Relaxed point defects in IrMg2NiO6 (R3)

Each is one defect in a periodic cell, named by the atoms that it adds and removes. Nearby atoms may have rearranged, and its site needn't be the most stable one. Unless it was free, the lattice is the bulk crystal's, which may come from another functional.

One O vacancy (Ir8Mg16Ni8O47, net moment 6 μB), relaxed in r2SCAN+U:
79
Lattice="-10.1869 0 0 5.0934 -8.8221 0 -20.3737 11.7628 9.124" pbc="T T T"
Mg -5.046 -5.882 0.401
Mg -0.021 -5.883 0.393
Mg -2.525 -1.463 0.412
Mg -7.632 -1.449 0.404
O -6.89 -5.925 1.234
O -1.863 -5.908 1.236
O -6.638 -3.077 1.243
O -1.611 -3.07 1.25
O -9.491 -1.502 1.232
O -4.383 -1.454 1.176
O -11.819 0.155 1.237
O -6.727 0.17 1.218
O -9.215 1.346 1.227
O -4.111 1.392 1.233
O -4.241 -4.255 1.295
O -9.424 -4.228 1.328
Ir -7.683 -4.418 2.066
Ir -2.548 -4.419 2.23
Ir -10.169 0 2.206
Ir -5.078 0.043 2.19
Mg -4.988 -2.79 2.537
Mg -10.195 -2.925 2.716
Mg -12.703 1.463 2.66
Mg -7.638 1.469 2.65
O -8.324 -3.1 3.436
O -5.868 -1.279 3.434
O -13.763 -0.03 3.449
O -15.993 1.348 3.45
O -13.446 3.15 3.437
O -13.476 -3.087 3.48
O -10.983 -1.273 3.469
O -8.664 -0.045 3.46
O -10.88 1.348 3.464
O -8.447 3.102 3.477
O -16.331 4.367 3.486
Ni -12.741 -1.467 4.398
Ni -7.622 -1.482 4.365
Ni -15.271 2.933 4.385
Ni -10.096 2.805 4.51
Mg -15.276 -0.004 4.968
Mg -10.181 -0.046 4.983
Mg -17.825 4.408 4.996
Mg -12.863 4.414 5.009
O -11.768 2.836 5.742
O -21.983 5.973 5.707
O -17.125 -0.051 5.788
O -12.04 -0.028 5.791
O -19.487 1.566 5.84
O -14.372 1.623 5.778
O -16.882 2.792 5.784
O -19.687 4.347 5.767
O -14.647 4.354 5.794
O -16.938 6.04 5.797
O -19.416 7.226 5.788
O -14.311 7.197 5.781
Ir -17.811 1.448 6.778
Ir -12.724 1.478 6.756
Ir -20.364 5.872 6.757
Ir -15.298 5.879 6.774
Mg -20.364 2.943 7.242
Mg -15.281 2.936 7.211
Mg -22.911 7.328 7.181
Mg -17.833 7.358 7.211
O -23.631 2.81 8.002
O -18.53 2.794 8.016
O -21.165 4.595 8.014
O -16.071 4.588 8.026
O -23.949 5.834 8.008
O -18.857 5.843 8.03
O -26.185 7.215 8.019
O -21.094 7.208 8.002
O -23.686 8.977 8.026
O -18.609 9.012 8.032
O -21.393 10.247 8.025
O -26.501 10.257 8.016
Ni -22.917 4.412 8.949
Ni -25.449 8.825 8.918
Ni -17.809 4.403 8.953
Ni -20.379 8.826 8.954
